Relaxed structures from a DFT study of Sc on Mo's site in free-standing monolayer 2H-MoTe2

They can include metastable forms and reference structures, such as a clean host or a free molecule. Learned potentials proposed many of the starting structures, and made any amorphous part.

A slab (Mo35ScTe72, charge +2, net moment 1 μB), relaxed in r2SCAN+rVV10:
108
Lattice="21.2375 0 0 -10.6187 18.3922 0 0 0 20" pbc="T T F"
Te 3.527 2.035 8.227
Te 7.085 2.044 8.203
Te 10.621 2.049 8.19
Te 14.161 2.042 8.202
Te 17.723 2.03 8.231
Te 0.002 2.185 8.177
Te 5.312 5.113 8.203
Te 8.851 5.109 8.204
Te 12.392 5.109 8.209
Te 15.932 5.11 8.202
Te -1.779 5.182 8.161
Te 1.784 5.179 8.168
Te -3.545 8.188 8.204
Te 0.003 8.195 8.21
Te 3.548 8.189 8.199
Te 7.085 8.172 8.193
Te 10.621 8.176 8.206
Te 14.157 8.172 8.189
Te -5.298 11.228 8.201
Te -1.762 11.244 8.191
Te 1.766 11.244 8.194
Te 5.303 11.227 8.2
Te 8.848 11.239 8.202
Te 12.392 11.239 8.202
Te -7.023 14.261 8.166
Te -3.52 14.296 8.209
Te 0.002 14.299 8.192
Te 3.525 14.295 8.211
Te 7.025 14.26 8.164
Te 10.621 14.326 8.229
Te -8.728 17.301 8.171
Te -5.243 17.348 8.169
Te 5.243 17.344 8.16
Te 8.727 17.299 8.18
Te -1.753 17.369 8.2
Te 1.757 17.371 8.204
Sc 0.007 -0.001 9.999
Mo 10.618 0.019 10
Mo 5.316 3.069 10
Mo 8.859 3.059 10
Mo 12.387 3.052 10
Mo 15.929 3.066 10
Mo -1.787 3.218 10
Mo 1.798 3.206 10
Mo -3.534 6.14 10
Mo -0.002 6.137 10
Mo 3.542 6.149 10
Mo 7.079 6.139 10
Mo 10.618 6.132 10
Mo 14.17 6.143 10
Mo -1.773 9.216 10
Mo 1.781 9.214 10
Mo 5.323 9.189 10
Mo 8.841 9.196 10
Mo 12.404 9.195 10
Mo 15.912 9.188 10
Mo -3.524 12.247 10
Mo 3.531 12.245 10
Mo -7.065 12.254 10
Mo 0 12.262 10
Mo 7.067 12.256 10
Mo 10.62 12.258 10
Mo -8.735 15.241 10
Mo 8.736 15.232 10
Mo -5.302 15.323 10
Mo -1.748 15.324 10
Mo 1.752 15.324 10
Mo 5.307 15.328 10
Mo -6.949 18.344 10
Mo 6.937 18.334 10
Mo -3.522 18.386 10
Mo 3.536 18.385 10
Te 3.526 2.035 11.773
Te 7.085 2.044 11.797
Te 10.621 2.049 11.809
Te 14.16 2.042 11.798
Te 17.723 2.031 11.769
Te 0.002 2.184 11.822
Te 5.313 5.113 11.797
Te 8.851 5.109 11.796
Te 12.392 5.109 11.79
Te 15.932 5.11 11.798
Te -1.779 5.182 11.839
Te 1.784 5.179 11.832
Te -3.545 8.188 11.796
Te 0.003 8.195 11.79
Te 3.548 8.189 11.801
Te 7.085 8.172 11.807
Te 10.622 8.176 11.794
Te 14.156 8.172 11.811
Te -5.299 11.228 11.798
Te -1.762 11.244 11.809
Te 1.766 11.244 11.807
Te 5.303 11.227 11.8
Te 8.849 11.239 11.797
Te 12.393 11.239 11.797
Te -7.023 14.261 11.833
Te -3.521 14.296 11.791
Te 0.002 14.299 11.808
Te 3.525 14.295 11.789
Te 7.025 14.26 11.836
Te 10.621 14.326 11.771
Te -8.728 17.302 11.828
Te -5.243 17.348 11.831
Te 5.243 17.344 11.84
Te 8.728 17.3 11.82
Te -1.753 17.369 11.8
Te 1.757 17.371 11.796

A slab (Mo35ScTe72, charge +1, net moment 2 μB), relaxed in r2SCAN+rVV10:
108
Lattice="21.2375 0 0 -10.6187 18.3922 0 0 0 20" pbc="T T F"
Te 3.53 2.041 8.231
Te 7.087 2.043 8.205
Te 10.62 2.048 8.195
Te 14.161 2.043 8.205
Te 17.727 2.029 8.237
Te 0.001 2.187 8.176
Te 5.312 5.114 8.203
Te 8.85 5.111 8.205
Te 12.392 5.109 8.21
Te 15.932 5.11 8.204
Te -1.779 5.185 8.162
Te 1.785 5.18 8.173
Te -3.543 8.189 8.204
Te 0.002 8.196 8.21
Te 3.548 8.191 8.2
Te 7.085 8.173 8.199
Te 10.619 8.175 8.205
Te 14.157 8.174 8.196
Te -5.299 11.23 8.201
Te -1.763 11.246 8.195
Te 1.767 11.243 8.198
Te 5.301 11.227 8.199
Te 8.848 11.239 8.203
Te 12.395 11.236 8.205
Te -7.029 14.265 8.175
Te -3.521 14.297 8.208
Te 0 14.3 8.195
Te 3.524 14.296 8.21
Te 7.027 14.26 8.174
Te 10.619 14.318 8.23
Te -8.736 17.308 8.171
Te 5.241 17.344 8.163
Te 8.727 17.302 8.176
Te -5.248 17.35 8.174
Te -1.754 17.37 8.201
Te 1.757 17.37 8.204
Sc 0.004 0 9.999
Mo 10.62 0.013 10
Mo 5.322 3.072 10
Mo 8.858 3.065 10
Mo 12.386 3.055 10
Mo 15.931 3.067 10
Mo -1.781 3.223 10
Mo 1.794 3.202 10
Mo -3.535 6.143 10
Mo -0.003 6.142 10
Mo 7.076 6.136 10
Mo 10.62 6.133 10
Mo 14.169 6.141 10
Mo 3.545 6.156 10
Mo -1.773 9.217 10
Mo 1.778 9.21 10
Mo 5.319 9.193 10
Mo 8.846 9.198 10
Mo 12.395 9.192 10
Mo 15.92 9.192 10
Mo -3.528 12.249 10
Mo 7.062 12.247 10
Mo -7.061 12.253 10
Mo 0.001 12.263 10
Mo 3.534 12.251 10
Mo 10.621 12.25 10
Mo 8.747 15.241 10
Mo -8.75 15.25 10
Mo -5.296 15.322 10
Mo -1.752 15.326 10
Mo 1.752 15.323 10
Mo 5.3 15.327 10
Mo -6.961 18.347 10
Mo 6.94 18.327 10
Mo -3.522 18.384 10
Mo 3.533 18.384 10
Te 3.53 2.041 11.769
Te 7.087 2.043 11.795
Te 10.62 2.048 11.804
Te 14.161 2.043 11.795
Te 17.727 2.029 11.763
Te 0.001 2.186 11.823
Te 5.312 5.114 11.797
Te 8.85 5.111 11.794
Te 12.392 5.109 11.79
Te 15.932 5.11 11.796
Te -1.779 5.185 11.838
Te 1.785 5.18 11.827
Te -3.543 8.189 11.795
Te 0.001 8.196 11.79
Te 3.548 8.191 11.801
Te 7.085 8.173 11.801
Te 10.62 8.175 11.795
Te 14.157 8.174 11.804
Te -5.299 11.229 11.799
Te -1.764 11.246 11.805
Te 1.767 11.244 11.802
Te 5.301 11.227 11.801
Te 8.848 11.239 11.797
Te 12.395 11.236 11.795
Te -7.029 14.265 11.825
Te -3.521 14.297 11.791
Te 0 14.3 11.805
Te 3.524 14.296 11.791
Te 7.028 14.26 11.826
Te 10.619 14.318 11.77
Te -8.737 17.308 11.829
Te 5.241 17.344 11.837
Te 8.728 17.303 11.823
Te -5.248 17.35 11.826
Te -1.754 17.37 11.798
Te 1.757 17.37 11.796

A slab (Mo35ScTe72, charge +1), relaxed in r2SCAN+rVV10:
108
Lattice="21.2375 0 0 -10.6187 18.3922 0 0 0 20" pbc="T T F"
Te 14.165 2.045 8.208
Te 17.726 2.025 8.231
Te 3.559 2.053 8.179
Te 7.093 2.05 8.211
Te 10.62 2.05 8.2
Te 0.001 2.172 8.18
Te 1.794 5.149 8.222
Te 5.323 5.118 8.209
Te 8.858 5.114 8.195
Te 12.391 5.11 8.21
Te 15.928 5.111 8.2
Te -1.784 5.182 8.172
Te -3.541 8.187 8.209
Te 0.008 8.197 8.202
Te 3.549 8.192 8.189
Te 7.086 8.171 8.201
Te 10.621 8.177 8.21
Te 14.157 8.174 8.193
Te -5.298 11.231 8.209
Te -1.761 11.243 8.194
Te 1.767 11.24 8.2
Te 5.304 11.223 8.204
Te 8.853 11.245 8.207
Te 12.391 11.24 8.201
Te 7.007 14.246 8.153
Te -7.018 14.254 8.167
Te -3.514 14.299 8.203
Te 0 14.301 8.2
Te 3.521 14.294 8.214
Te 10.618 14.343 8.235
Te -8.731 17.303 8.179
Te 5.224 17.338 8.157
Te 8.699 17.283 8.209
Te -5.26 17.369 8.221
Te -1.748 17.368 8.189
Te 1.753 17.373 8.203
Sc 0.029 0.01 9.999
Mo 3.599 0.047 10
Mo 10.615 0.008 10.001
Mo 1.837 3.089 10
Mo 5.306 3.065 10
Mo 8.861 3.082 10.001
Mo 12.392 3.056 10
Mo 15.941 3.071 10
Mo -1.766 3.198 10
Mo -3.544 6.135 10
Mo 7.1 6.132 10
Mo 10.617 6.131 10
Mo 14.168 6.141 10
Mo -0.022 6.161 10
Mo 3.568 6.179 10
Mo -1.762 9.215 10
Mo 1.784 9.203 10
Mo 5.315 9.188 10
Mo 8.843 9.205 10
Mo 12.402 9.2 10
Mo 15.916 9.188 10
Mo 3.535 12.246 10
Mo -7.076 12.258 10
Mo -3.518 12.256 10
Mo 0.001 12.261 10
Mo 7.068 12.263 10
Mo 10.628 12.269 10
Mo 8.702 15.203 10
Mo -8.72 15.26 10
Mo -5.295 15.29 10
Mo -1.754 15.334 10
Mo 1.755 15.33 10
Mo 5.31 15.325 10
Mo 6.904 18.335 10
Mo -3.483 18.39 10.001
Mo 3.533 18.38 10
Te 14.165 2.044 11.792
Te 17.726 2.025 11.769
Te 3.558 2.053 11.822
Te 7.093 2.05 11.79
Te 10.62 2.05 11.801
Te 0.001 2.171 11.82
Te 1.794 5.149 11.779
Te 5.323 5.118 11.792
Te 8.858 5.114 11.806
Te 12.392 5.11 11.791
Te 15.928 5.111 11.8
Te -1.784 5.181 11.828
Te -3.541 8.187 11.791
Te 0.008 8.197 11.798
Te 3.549 8.193 11.812
Te 7.086 8.172 11.8
Te 10.621 8.177 11.791
Te 14.157 8.174 11.807
Te -5.298 11.231 11.791
Te -1.761 11.243 11.806
Te 1.767 11.24 11.801
Te 5.304 11.224 11.797
Te 8.853 11.245 11.793
Te 12.391 11.24 11.798
Te 7.008 14.246 11.847
Te -7.019 14.254 11.833
Te -3.514 14.299 11.797
Te 0 14.301 11.801
Te 3.521 14.294 11.787
Te 10.618 14.343 11.764
Te -8.732 17.303 11.821
Te 5.224 17.338 11.843
Te 8.699 17.283 11.79
Te -5.261 17.368 11.78
Te -1.748 17.368 11.812
Te 1.753 17.373 11.798

A slab (Mo35ScTe72, net moment 3 μB), relaxed in r2SCAN+rVV10:
108
Lattice="21.2375 0 0 -10.6187 18.3922 0 0 0 20" pbc="T T F"
Te 3.523 2.032 8.237
Te 7.081 2.041 8.209
Te 10.618 2.046 8.204
Te 14.157 2.041 8.205
Te 17.716 2.037 8.233
Te 0.001 2.182 8.17
Te 5.309 5.112 8.21
Te 8.846 5.108 8.21
Te 12.387 5.108 8.207
Te 15.929 5.113 8.203
Te -1.779 5.178 8.169
Te 1.783 5.179 8.171
Te -3.543 8.189 8.202
Te 0.003 8.195 8.213
Te 3.547 8.189 8.21
Te 7.081 8.172 8.208
Te 10.616 8.173 8.209
Te 14.155 8.172 8.199
Te -5.299 11.228 8.203
Te -1.762 11.243 8.203
Te 1.769 11.244 8.208
Te 5.302 11.23 8.212
Te 8.845 11.237 8.21
Te 12.392 11.236 8.205
Te -7.024 14.259 8.168
Te -3.521 14.296 8.212
Te 0.004 14.301 8.206
Te 3.528 14.297 8.217
Te 7.03 14.263 8.176
Te 10.622 14.319 8.236
Te -8.726 17.298 8.168
Te -5.243 17.345 8.172
Te 5.253 17.347 8.175
Te 8.74 17.304 8.173
Te -1.753 17.368 8.206
Te 1.759 17.368 8.208
Sc 0.009 0.003 9.995
Mo 10.621 0.007 10.003
Mo 5.315 3.068 10.002
Mo 8.852 3.06 10.003
Mo 12.387 3.06 10
Mo 15.922 3.071 9.997
Mo -1.783 3.203 9.997
Mo 1.784 3.204 9.999
Mo 0.001 6.144 10
Mo 3.538 6.15 10.005
Mo 7.076 6.134 10.005
Mo 10.618 6.129 10.001
Mo 14.16 6.135 9.997
Mo -3.537 6.151 9.997
Mo -1.774 9.21 10.002
Mo 1.776 9.21 10.007
Mo 5.317 9.194 10.008
Mo 8.844 9.195 10.005
Mo 12.394 9.193 9.999
Mo 15.922 9.191 9.998
Mo -3.529 12.25 10.001
Mo 10.621 12.249 10.001
Mo -7.062 12.252 9.999
Mo 0.002 12.262 10.006
Mo 3.534 12.252 10.009
Mo 7.065 12.255 10.006
Mo -8.733 15.243 9.998
Mo 8.744 15.248 10.001
Mo -5.299 15.319 10
Mo -1.754 15.326 10.004
Mo 1.76 15.326 10.007
Mo 5.304 15.323 10.005
Mo -6.953 18.333 9.999
Mo 6.963 18.341 9.999
Mo -3.523 18.379 10.002
Mo 3.529 18.383 10.002
Te 3.519 2.03 11.763
Te 7.08 2.04 11.796
Te 10.62 2.047 11.8
Te 14.159 2.044 11.793
Te 17.717 2.038 11.761
Te 0.001 2.179 11.823
Te 5.308 5.109 11.798
Te 8.849 5.107 11.796
Te 12.39 5.108 11.792
Te 15.929 5.113 11.791
Te -1.781 5.176 11.827
Te 1.779 5.175 11.831
Te -3.546 8.187 11.796
Te -0.001 8.191 11.794
Te 3.546 8.186 11.803
Te 7.083 8.171 11.804
Te 10.62 8.173 11.794
Te 14.156 8.171 11.797
Te -5.301 11.227 11.795
Te -1.766 11.242 11.804
Te 1.767 11.243 11.807
Te 5.304 11.23 11.804
Te 8.849 11.238 11.799
Te 12.394 11.235 11.794
Te -7.025 14.259 11.829
Te -3.524 14.296 11.792
Te 0.002 14.302 11.805
Te 3.529 14.3 11.797
Te 7.035 14.266 11.832
Te 10.623 14.322 11.763
Te -8.73 17.299 11.825
Te -5.246 17.344 11.829
Te 8.743 17.306 11.822
Te -1.755 17.369 11.8
Te 1.76 17.372 11.8
Te 5.255 17.351 11.829

A slab (Mo35ScTe72, net moment 1 μB), relaxed in r2SCAN+rVV10:
108
Lattice="21.2375 0 0 -10.6187 18.3922 0 0 0 20" pbc="T T F"
Te 3.524 2.035 8.231
Te 7.081 2.042 8.211
Te 10.618 2.047 8.207
Te 14.155 2.042 8.208
Te 17.714 2.036 8.233
Te 0 2.183 8.168
Te 5.309 5.114 8.212
Te 8.847 5.109 8.213
Te 12.386 5.109 8.211
Te 15.928 5.114 8.205
Te -1.78 5.181 8.168
Te 1.782 5.182 8.172
Te -3.543 8.19 8.205
Te 0.003 8.197 8.216
Te 3.547 8.191 8.213
Te 7.08 8.173 8.212
Te 10.616 8.174 8.213
Te 14.155 8.173 8.202
Te -5.299 11.229 8.206
Te -1.762 11.244 8.206
Te 1.768 11.245 8.212
Te 5.3 11.23 8.216
Te 8.844 11.237 8.212
Te 12.391 11.236 8.207
Te -7.023 14.259 8.166
Te -3.521 14.296 8.215
Te 0.003 14.301 8.211
Te 3.525 14.297 8.221
Te 7.026 14.261 8.178
Te 10.619 14.321 8.237
Te -8.728 17.3 8.166
Te -5.243 17.346 8.171
Te 5.248 17.346 8.177
Te 8.732 17.302 8.174
Te -1.754 17.369 8.209
Te 1.757 17.368 8.212
Sc 0.008 0.004 9.991
Mo 10.618 0.008 10.007
Mo 5.311 3.068 10.002
Mo 8.851 3.062 10.006
Mo 12.386 3.061 10.004
Mo 15.921 3.071 9.999
Mo -1.787 3.207 9.995
Mo 1.79 3.205 9.996
Mo 0 6.144 10.001
Mo 7.077 6.135 10.008
Mo 10.617 6.13 10.005
Mo 14.159 6.136 10.001
Mo -3.537 6.151 9.999
Mo 3.538 6.151 10.006
Mo -1.774 9.211 10.005
Mo 1.776 9.21 10.011
Mo 5.316 9.193 10.012
Mo 8.843 9.196 10.008
Mo 12.394 9.194 10.003
Mo 15.921 9.192 10.001
Mo -7.062 12.254 10
Mo -3.529 12.25 10.004
Mo 0.001 12.262 10.011
Mo 3.532 12.253 10.014
Mo 7.064 12.255 10.009
Mo 10.619 12.251 10.003
Mo -8.732 15.241 9.996
Mo 8.74 15.248 10
Mo -5.301 15.32 10
Mo -1.755 15.327 10.007
Mo 1.758 15.326 10.011
Mo 5.301 15.322 10.008
Mo -6.95 18.342 9.996
Mo 6.958 18.34 9.999
Mo -3.524 18.38 10.003
Mo 3.526 18.384 10.005
Te 3.518 2.032 11.765
Te 7.078 2.041 11.796
Te 10.619 2.048 11.804
Te 14.159 2.045 11.797
Te 17.717 2.037 11.762
Te 0.001 2.178 11.819
Te 5.307 5.109 11.799
Te 8.849 5.108 11.8
Te 12.39 5.109 11.796
Te 15.929 5.113 11.793
Te -1.781 5.177 11.829
Te 1.778 5.174 11.83
Te -3.546 8.187 11.798
Te -0.001 8.191 11.796
Te 3.545 8.186 11.807
Te 7.083 8.172 11.808
Te 10.62 8.174 11.798
Te 14.156 8.172 11.801
Te -5.302 11.228 11.798
Te -1.767 11.242 11.808
Te 1.766 11.243 11.812
Te 5.304 11.231 11.808
Te 8.849 11.24 11.801
Te 12.393 11.238 11.796
Te -7.027 14.262 11.83
Te -3.527 14.297 11.793
Te 0 14.303 11.81
Te 3.528 14.3 11.802
Te 7.033 14.266 11.834
Te 10.622 14.327 11.762
Te -8.732 17.303 11.821
Te -5.25 17.346 11.828
Te 8.739 17.306 11.818
Te -1.757 17.37 11.803
Te 1.758 17.373 11.804
Te 5.253 17.351 11.831

A slab (Mo35ScTe72, charge +1, net moment 2 μB), relaxed in HSE06:
108
Lattice="21.0747 0 0 -10.5374 18.2512 0 0 0 20" pbc="T T F"
Te -1.767 5.162 8.144
Te 5.182 17.2 8.144
Te 3.51 2.025 8.238
Te 7.034 2.029 8.214
Te 10.538 2.035 8.2
Te 14.052 2.024 8.21
Te -0.001 2.192 8.199
Te 1.769 5.149 8.176
Te 5.271 5.079 8.211
Te 8.782 5.072 8.211
Te 12.296 5.069 8.221
Te 15.811 5.07 8.211
Te -3.521 8.124 8.219
Te 0.002 8.134 8.219
Te 3.521 8.13 8.203
Te 7.03 8.109 8.207
Te 10.537 8.111 8.211
Te 14.045 8.109 8.2
Te -5.26 11.142 8.207
Te 5.257 11.137 8.203
Te 8.775 11.148 8.211
Te 12.298 11.146 8.214
Te -1.753 11.158 8.201
Te 1.75 11.157 8.207
Te 6.962 14.144 8.176
Te -6.976 14.153 8.179
Te -3.498 14.187 8.219
Te -0.003 14.191 8.201
Te 3.493 14.182 8.219
Te 10.538 14.2 8.237
Te -8.66 17.168 8.167
Te -5.208 17.217 8.179
Te -1.742 17.236 8.207
Te 1.741 17.239 8.219
Te 8.636 17.156 8.199
Te 17.601 2.006 8.264
Mo 10.531 0.02 10
Mo 8.794 3.042 10
Mo 12.294 3.024 10
Mo 15.797 3.047 10
Mo 5.282 3.052 10
Mo 1.798 3.196 10
Mo -1.764 3.256 10
Mo -3.494 6.077 10
Mo -0.019 6.089 10
Mo 3.512 6.114 10
Mo 7.025 6.089 10
Mo 10.534 6.086 10
Mo 14.066 6.093 10
Mo -1.759 9.146 10
Mo 1.768 9.137 10
Mo 5.274 9.122 9.999
Mo 8.778 9.124 9.999
Mo 12.3 9.116 10
Mo 15.787 9.121 10
Mo -7.006 12.158 10
Mo -3.503 12.152 10
Mo -0.005 12.171 10
Mo 3.508 12.151 10
Mo 6.998 12.152 9.999
Mo 10.535 12.152 9.999
Mo -8.681 15.123 9.999
Mo 8.668 15.097 9.999
Mo -5.263 15.207 10
Mo -1.739 15.21 10
Mo 1.737 15.202 10
Mo 5.254 15.223 10
Sc -10.518 18.238 10
Mo -6.9 18.209 10
Mo -3.495 18.24 10
Mo 3.527 18.24 10
Mo 6.835 18.151 10
Te 17.601 2.006 11.736
Te 3.51 2.025 11.762
Te 7.034 2.029 11.786
Te 10.537 2.035 11.799
Te 14.052 2.023 11.79
Te -0.001 2.192 11.8
Te 1.77 5.149 11.823
Te 5.271 5.079 11.788
Te 8.782 5.072 11.788
Te 12.296 5.069 11.779
Te 15.811 5.071 11.789
Te -3.521 8.124 11.78
Te 0.002 8.135 11.78
Te 3.521 8.13 11.796
Te 7.03 8.11 11.792
Te 10.537 8.111 11.788
Te 14.044 8.109 11.799
Te -5.26 11.142 11.792
Te 5.257 11.137 11.796
Te 8.774 11.148 11.788
Te 12.298 11.146 11.786
Te -1.753 11.158 11.798
Te 1.75 11.157 11.792
Te 6.962 14.144 11.823
Te -6.976 14.153 11.82
Te -3.498 14.187 11.78
Te -0.003 14.19 11.798
Te 3.493 14.182 11.78
Te 10.538 14.2 11.761
Te -8.659 17.167 11.832
Te -5.207 17.217 11.821
Te -1.742 17.236 11.792
Te 1.741 17.239 11.78
Te 8.636 17.155 11.801
Te -1.767 5.163 11.856
Te 5.182 17.2 11.856

A slab (Mo35ScTe72, charge +1), relaxed in HSE06:
108
Lattice="21.0747 0 0 -10.5374 18.2512 0 0 0 20" pbc="T T F"
Te -1.767 5.161 8.145
Te 5.184 17.201 8.143
Te 3.509 2.026 8.236
Te 7.034 2.028 8.214
Te 10.537 2.034 8.2
Te 14.051 2.023 8.21
Te 0 2.192 8.197
Te 1.768 5.149 8.175
Te 5.271 5.078 8.212
Te 8.782 5.071 8.211
Te 12.296 5.068 8.221
Te 15.811 5.071 8.21
Te -3.521 8.124 8.22
Te 0.002 8.134 8.219
Te 3.521 8.129 8.204
Te 7.03 8.109 8.206
Te 10.537 8.11 8.211
Te 14.044 8.109 8.201
Te -5.26 11.142 8.207
Te 5.258 11.137 8.204
Te 8.775 11.148 8.212
Te 12.299 11.146 8.214
Te -1.753 11.159 8.201
Te 1.75 11.157 8.207
Te 6.962 14.145 8.175
Te -6.977 14.153 8.179
Te -3.499 14.188 8.22
Te -0.003 14.19 8.201
Te 3.494 14.182 8.219
Te 10.537 14.2 8.237
Te -8.662 17.169 8.166
Te -5.208 17.217 8.179
Te -1.742 17.236 8.207
Te 1.741 17.239 8.22
Te 8.638 17.154 8.197
Te 17.6 2.006 8.269
Mo 10.531 0.019 10
Mo 8.793 3.042 10
Mo 12.294 3.023 10
Mo 15.794 3.048 10
Mo 5.281 3.051 10
Mo 1.798 3.196 9.999
Mo -1.76 3.255 10.001
Mo -3.495 6.078 10
Mo -0.019 6.089 10
Mo 3.512 6.113 10
Mo 7.025 6.089 10
Mo 10.534 6.085 10
Mo 14.065 6.093 10
Mo -1.759 9.146 10
Mo 1.768 9.138 10
Mo 5.276 9.122 10
Mo 8.777 9.123 10
Mo 12.299 9.116 10
Mo 15.786 9.122 10
Mo -7.006 12.158 10
Mo -3.504 12.152 10
Mo -0.005 12.17 10
Mo 3.508 12.151 10
Mo 6.999 12.154 9.999
Mo 10.536 12.152 10
Mo -8.683 15.122 10
Mo 8.667 15.096 9.999
Mo -5.265 15.207 10
Mo -1.738 15.21 10
Mo 1.737 15.201 10
Mo 5.256 15.224 9.999
Mo 6.837 18.146 10.001
Sc -10.519 18.24 9.998
Mo -6.9 18.211 10
Mo -3.494 18.239 10
Mo 3.527 18.24 10
Te 17.6 2.005 11.733
Te 3.509 2.026 11.763
Te 7.034 2.028 11.786
Te 10.537 2.034 11.8
Te 14.051 2.023 11.79
Te 0.001 2.191 11.8
Te 1.768 5.149 11.824
Te 5.271 5.078 11.788
Te 8.782 5.071 11.788
Te 12.296 5.068 11.779
Te 15.811 5.071 11.79
Te -3.521 8.124 11.78
Te 0.002 8.134 11.78
Te 3.522 8.129 11.795
Te 7.03 8.109 11.793
Te 10.536 8.11 11.789
Te 14.044 8.109 11.799
Te -5.26 11.142 11.793
Te 5.258 11.137 11.795
Te 8.775 11.148 11.788
Te 12.298 11.146 11.786
Te -1.753 11.159 11.798
Te 1.75 11.157 11.792
Te 6.962 14.145 11.824
Te -6.977 14.153 11.821
Te -3.499 14.188 11.78
Te -0.003 14.19 11.798
Te 3.494 14.182 11.78
Te 10.536 14.2 11.762
Te -8.663 17.169 11.832
Te -5.208 17.217 11.821
Te -1.742 17.236 11.793
Te 1.741 17.239 11.78
Te 8.639 17.154 11.801
Te -1.767 5.162 11.856
Te 5.183 17.2 11.857

A slab (Mo35ScTe72, net moment 1 μB), relaxed in HSE06:
108
Lattice="21.0747 0 0 -10.5374 18.2512 0 0 0 20" pbc="T T F"
Te 3.497 2.019 8.249
Te 7.029 2.025 8.213
Te 10.538 2.031 8.208
Te 14.046 2.025 8.214
Te 17.576 2.02 8.245
Te -0.001 2.173 8.18
Te -1.767 5.142 8.177
Te 1.767 5.143 8.175
Te 5.268 5.075 8.214
Te 8.781 5.07 8.215
Te 12.294 5.07 8.214
Te 15.807 5.076 8.215
Te -3.517 8.128 8.208
Te 0 8.132 8.218
Te 3.518 8.128 8.209
Te 7.028 8.111 8.207
Te 10.537 8.112 8.215
Te 14.047 8.11 8.209
Te -5.256 11.141 8.209
Te 5.257 11.141 8.209
Te -1.75 11.156 8.206
Te 1.752 11.156 8.205
Te 8.776 11.152 8.214
Te 12.299 11.152 8.213
Te -6.966 14.149 8.176
Te 6.967 14.15 8.175
Te -3.493 14.184 8.217
Te 0.001 14.189 8.206
Te 3.495 14.185 8.218
Te 10.538 14.213 8.25
Te -8.652 17.161 8.183
Te -5.199 17.21 8.176
Te -1.739 17.234 8.209
Te 1.74 17.234 8.207
Te 5.201 17.212 8.177
Te 8.656 17.165 8.18
Sc -0.001 0.001 10.001
Mo 10.539 0.005 10
Mo 5.281 3.048 10
Mo 8.785 3.037 10
Mo 12.29 3.038 10
Mo 15.796 3.048 10
Mo -1.781 3.19 10.001
Mo 1.774 3.194 10
Mo -3.51 6.11 10
Mo 0.001 6.098 10
Mo 3.51 6.108 10
Mo 7.023 6.09 10
Mo 10.538 6.084 10
Mo 14.051 6.089 10
Mo -1.762 9.14 10
Mo 1.763 9.141 10
Mo 5.275 9.122 10
Mo 8.775 9.125 10
Mo 12.3 9.125 10
Mo 15.802 9.122 10
Mo -7.002 12.156 10
Mo -3.501 12.155 10
Mo 0.002 12.167 10
Mo 3.502 12.155 10
Mo 7.002 12.158 10
Mo 10.539 12.153 10
Mo -8.658 15.118 10
Mo 8.659 15.118 10
Mo -5.252 15.2 10
Mo -1.74 15.206 10
Mo 1.741 15.208 10
Mo 5.257 15.202 10
Mo -6.885 18.19 10
Mo -3.491 18.238 10
Mo 3.491 18.237 10
Mo 6.885 18.199 10.001
Te 3.497 2.019 11.751
Te 7.029 2.025 11.787
Te 10.538 2.031 11.791
Te 14.045 2.024 11.786
Te 17.575 2.02 11.756
Te -0.001 2.173 11.821
Te -1.767 5.142 11.824
Te 1.767 5.143 11.825
Te 5.268 5.075 11.786
Te 8.781 5.069 11.784
Te 12.294 5.07 11.786
Te 15.807 5.076 11.786
Te -3.517 8.128 11.792
Te 0.001 8.132 11.781
Te 3.518 8.128 11.791
Te 7.028 8.111 11.792
Te 10.537 8.112 11.784
Te 14.048 8.11 11.791
Te -5.256 11.141 11.791
Te 5.257 11.141 11.791
Te -1.75 11.156 11.794
Te 1.752 11.156 11.794
Te 8.776 11.152 11.786
Te 12.299 11.151 11.787
Te -6.965 14.148 11.824
Te 6.967 14.149 11.825
Te -3.492 14.184 11.783
Te 0.001 14.189 11.793
Te 3.495 14.185 11.781
Te 10.538 14.213 11.751
Te -8.651 17.161 11.818
Te -5.198 17.21 11.824
Te -1.739 17.234 11.79
Te 1.74 17.233 11.792
Te 5.201 17.211 11.824
Te 8.655 17.165 11.821
